Relaxed surfaces of TlHg3Cd3SnAs3Se12 (R3)

Miller indices refer to the conventional cell with roughly a = 15.6 Å, c = 9.5 Å. A slab's termination, or an adsorbate's site, needn't be the most stable one. Unless it was free, the lattice is the bulk crystal's, which may come from another functional.

A (11-20) slab (6 As, 6 Cd, 6 Hg, 24 Se, 2 Sn and 2 Tl atoms), relaxed in r2SCAN+rVV10 with the first 20 atoms held:
46
Lattice="9.5276 0 0 3.1759 8.9882 0 0 0 30.1922" pbc="T T F"
Se 10.59 5.995 11.53
Se 7.414 3.027 11.589
Se 6.659 6.85 13.234
Sn 5.055 0 13.297
Tl 8.372 0 13.297
As 11.082 4.434 13.314
Se 3.901 5.029 13.322
Se 7.403 3.001 14.984
Se 10.579 6.027 15.052
Se 3.483 1.014 15.18
Hg 4.726 3.319 15.224
Hg 7.902 5.66 15.208
Se 0.725 2.001 16.713
Se 10.59 8.954 16.773
As 4.73 6.756 17.129
As 7.906 2.292 17.232
Hg 11.078 4.503 17.243
Cd 7.946 8.942 17.193
Se 4.227 4.455 17.639
Se 7.077 6.452 17.64
Hg 11.776 7.003 7.237
Se 9.813 5.571 7.273
Se 4.512 7.976 7.359
Se 7.217 6.513 8.908
Se 4.272 4.615 8.964
Cd 1.581 4.435 9.211
As 8.18 2.208 9.409
As 4.866 6.935 9.476
Hg 8.434 8.635 9.812
Se 10.978 8.882 9.926
Se 0.909 2.047 9.995
Cd 4.804 3.44 11.246
Cd 7.965 5.572 11.28
Se 3.644 1.07 11.364
Cd 1.593 1.088 18.995
Cd 11.176 7.975 19.164
Se 4.225 1.476 19.406
Se 9.915 5.628 19.394
Se 4.261 7.517 19.405
Tl 6.692 3.629 19.904
Sn 2.41 4.444 20.559
As 8.239 8.624 20.867
Se 7.226 0.524 21.15
Se 10.076 2.517 21.096
Hg 2.229 1.154 22.278
Se 4.259 0.107 23.109

A (01-12) slab (9 As, 9 Cd, 9 Hg, 36 Se, 3 Sn and 3 Tl atoms), relaxed in r2SCAN+rVV10 with the first 26 atoms held:
69
Lattice="9.5328 0 0 0 15.568 0 0 0 27.6778" pbc="T T F"
Se 0.312 7.759 11.494
As 7.94 3.952 11.701
As 7.912 11.633 11.692
Se 0.745 3.442 11.994
Se 0.736 12.092 12.002
Se 4.237 5.901 12.438
Se 4.134 9.604 12.402
Hg 1.649 5.857 12.842
Tl 0.385 0 12.895
Cd 1.561 9.692 12.857
Se 3.526 1.767 12.988
Se 3.5 13.813 12.967
Se 7.209 7.847 13.489
Hg 4.771 11.622 13.945
Se 7.445 3.441 14.015
Cd 4.808 3.888 14.005
Se 7.405 12.152 14.001
As 4.834 15.551 13.972
Sn 4.669 7.784 14.258
Hg 7.917 5.873 15.057
Cd 7.924 9.772 15.106
Se 1.058 6.097 15.473
Se 1.03 9.492 15.474
Se 3.491 15.543 15.986
As 1.559 3.849 16.183
As 1.586 11.736 16.193
Se 6.155 1.911 6.512
Se 6.278 12.179 6.483
As 4.061 12.258 7.079
As 4.001 2.008 7.374
Se 0.705 1.793 7.872
Se 0.992 13.616 7.863
Hg 7.962 13.214 8.076
Se 9.515 5.982 8.418
Se 9.458 9.532 8.438
Cd 7.753 1.9 8.458
Se 4.012 0.066 8.978
Se 4.104 3.865 8.98
As 1.311 7.769 9.238
Se 4.045 11.15 9.21
Hg 1.411 3.976 9.315
Cd 1.374 11.497 9.423
Sn 1.36 15.539 9.666
Tl 7.157 7.849 9.997
Cd 4.742 1.979 10.711
Hg 4.767 13.118 10.731
Se 7.345 13.803 10.803
Se 7.36 1.686 11.045
Se 3.918 4.288 16.502
Se 3.93 11.248 16.481
Se 7.276 1.658 16.922
Se 7.347 13.777 16.988
Tl 3.471 7.771 17.304
Se 6.699 9.51 17.447
Cd 4.726 1.882 17.457
Se 6.701 6.129 17.468
Hg 4.781 13.641 17.496
Hg 7.931 3.926 17.851
Se 0.688 0.026 17.974
Cd 8.074 11.577 18.05
As 8.469 7.817 18.268
Se 0.984 4.318 18.504
Se 1.095 11.259 18.541
Sn 7.727 15.546 18.977
Hg 1.989 13.697 19.146
Cd 1.917 1.947 19.161
Se 4.261 1.523 20.02
Se 4.302 14.181 20.049
Se 8.395 7.876 20.461

A (01-12) slab (9 As, 9 Cd, 9 Hg, 36 Se, 3 Sn and 3 Tl atoms), relaxed in r2SCAN+rVV10 with the first 26 atoms held:
69
Lattice="9.5328 0 0 0 15.568 0 0 0 27.6778" pbc="T T F"
Se 0.312 7.759 11.494
As 7.94 3.952 11.701
As 7.912 11.633 11.692
Se 0.745 3.442 11.994
Se 0.736 12.092 12.002
Se 4.237 5.901 12.438
Se 4.134 9.604 12.402
Hg 1.649 5.857 12.842
Tl 0.385 0 12.895
Cd 1.561 9.692 12.857
Se 3.526 1.767 12.988
Se 3.5 13.813 12.967
Se 7.209 7.847 13.489
Hg 4.771 11.622 13.945
Se 7.445 3.441 14.015
Cd 4.808 3.888 14.005
Se 7.405 12.152 14.001
As 4.834 15.551 13.972
Sn 4.669 7.784 14.258
Hg 7.917 5.873 15.057
Cd 7.924 9.772 15.106
Se 1.058 6.097 15.473
Se 1.03 9.492 15.474
Se 3.491 15.543 15.986
As 1.559 3.849 16.183
As 1.586 11.736 16.193
Se 6.182 1.664 6.535
Se 6.662 10.84 7.019
As 4.476 11.696 7.067
As 4.024 1.847 7.373
Hg 8.29 12.56 7.843
Se 1.076 13.609 7.834
Se 0.723 1.752 7.895
Se 0.159 5.977 8.416
Se 0.246 9.474 8.354
Cd 7.769 1.826 8.484
Se 4.182 3.728 8.939
Se 3.976 15.506 9.035
Hg 1.502 3.946 9.265
As 1.491 7.688 9.338
Se 4.071 11.037 9.304
Cd 1.485 11.525 9.443
Tl 7.036 8.855 9.589
Sn 1.323 15.494 9.696
Cd 4.772 1.869 10.705
Hg 4.853 13.103 10.665
Se 7.436 13.748 10.711
Se 7.389 1.659 11.086
Se 3.922 4.28 16.53
Se 3.925 11.226 16.509
Se 7.304 1.629 17
Se 7.37 13.746 17.122
Tl 3.391 7.749 17.257
Hg 4.786 13.629 17.327
Cd 4.739 1.874 17.365
Se 6.707 6.14 17.511
Se 6.709 9.497 17.468
Hg 7.902 3.94 17.855
Se 0.681 15.539 17.928
Cd 8.104 11.515 18.126
As 8.493 7.821 18.26
Se 0.991 4.306 18.522
Se 1.14 11.238 18.571
Cd 1.847 1.924 19.064
Hg 2.021 13.65 19.088
Sn 7.771 15.542 19.064
Se 4.2 1.349 19.992
Se 4.281 14.49 20.018
Se 8.487 7.925 20.459

A (4-3-11) slab (9 As, 9 Cd, 9 Hg, 36 Se, 3 Sn and 3 Tl atoms), relaxed in r2SCAN+rVV10 with the first 32 atoms held:
69
Lattice="11.006 0 0 -5.494 17.3998 0 0 0 27.6551" pbc="T T F"
As 2.807 1.759 11.483
As 8.286 1.698 11.568
Se -1.22 6.562 11.558
Se 6.683 3.483 11.89
Se 4.32 15.105 11.893
Se 7.254 11.854 12.3
Cd 5.525 7.866 12.368
Hg -0.012 16.468 12.383
Se 1.216 3.09 12.73
Se 3.696 9.695 13.06
Hg 2.783 5.222 13.203
Cd 8.215 5.203 13.25
As 2.729 13.873 13.221
Sn -2.913 14.133 13.37
Se 3.677 0.752 13.493
Se 1.198 7.329 13.815
Hg 5.561 2.589 14.162
Cd 5.521 11.306 14.179
Se 1.861 15.897 14.224
Se 6.7 6.952 14.595
Tl -4.827 16.556 14.582
Se -1.088 12.751 14.713
Se -1.182 3.91 14.854
As -2.691 8.718 14.964
As 2.788 8.657 15.049
Se 4.288 13.521 15.039
Se 4.315 4.664 15.374
Se 1.185 10.442 15.37
Se 7.25 1.412 15.781
Cd 0.026 14.825 15.849
Hg -0.017 6.027 15.864
Se 6.723 10.049 16.211
Se 3.853 16.624 7.293
Se -2.243 7.569 7.855
Hg -0.28 6.157 8.06
Se -4.418 14.084 8.081
Cd 10.558 0.829 8.821
Se 1.762 5.041 8.862
Se 9.123 2.884 9.571
Hg 3.514 15.737 9.585
Cd -3.032 15.448 9.754
As 7.868 6.797 9.966
Hg 6.573 12.744 10.096
Se 6.784 0.286 10.393
Sn 2.27 7.194 10.479
Se 7.239 8.939 10.691
Cd -0.039 4.279 10.778
Se 1.183 0.087 10.858
Se 4.373 5.819 11.142
Se -1.221 14.4 11.307
Tl -1.011 9.886 12.469
Sn 7.828 3.857 16.587
Cd 2.961 11.741 16.653
Hg -2.762 12.19 16.672
Se -1.813 16.549 16.789
As 2.669 3.629 16.93
Se -1.637 7.889 16.866
Cd 5.346 1.127 17.669
Se 1.764 5.647 17.769
Tl 4.828 6.476 17.801
Se 0.64 14.097 18.372
Se 4.557 11.085 18.506
Se 4.247 3.315 18.643
As 2.292 16.161 18.553
Se -3.073 13.57 18.774
As -1.467 15.301 18.878
Hg 4.382 13.372 19.32
Se 6.575 0.253 19.819
Se 3.809 15.558 20.274
